Relaxed crystal structures

HfCo2Si2 (Pbcm), relaxed in r2SCAN:
{"group": "Pbcm", "cell": {"a": 7.333, "b": 6.911, "c": 5.044}, "sites": [["Hf", "4d", 0.2479, 0.4045, 0.25], ["Co", "4d", 0.0952, 0.0302, 0.25], ["Co", "4c", 0.5901, 0.25, 0], ["Si", "4d", 0.4084, 0.043, 0.25], ["Si", "4c", 0.923, 0.25, 0]]}

HfCo2Si2 (P4/nmm), relaxed in r2SCAN:
{"group": "P4/nmm", "origin": 2, "cell": {"a": 3.753, "c": 9.29}, "sites": [["Hf", "2c", 0.25, 0.25, 0.7475], ["Co", "2a", 0.75, 0.25, 0], ["Co", "2c", 0.25, 0.25, 0.3688], ["Si", "2b", 0.75, 0.25, 0.5], ["Si", "2c", 0.25, 0.25, 0.1339]]}
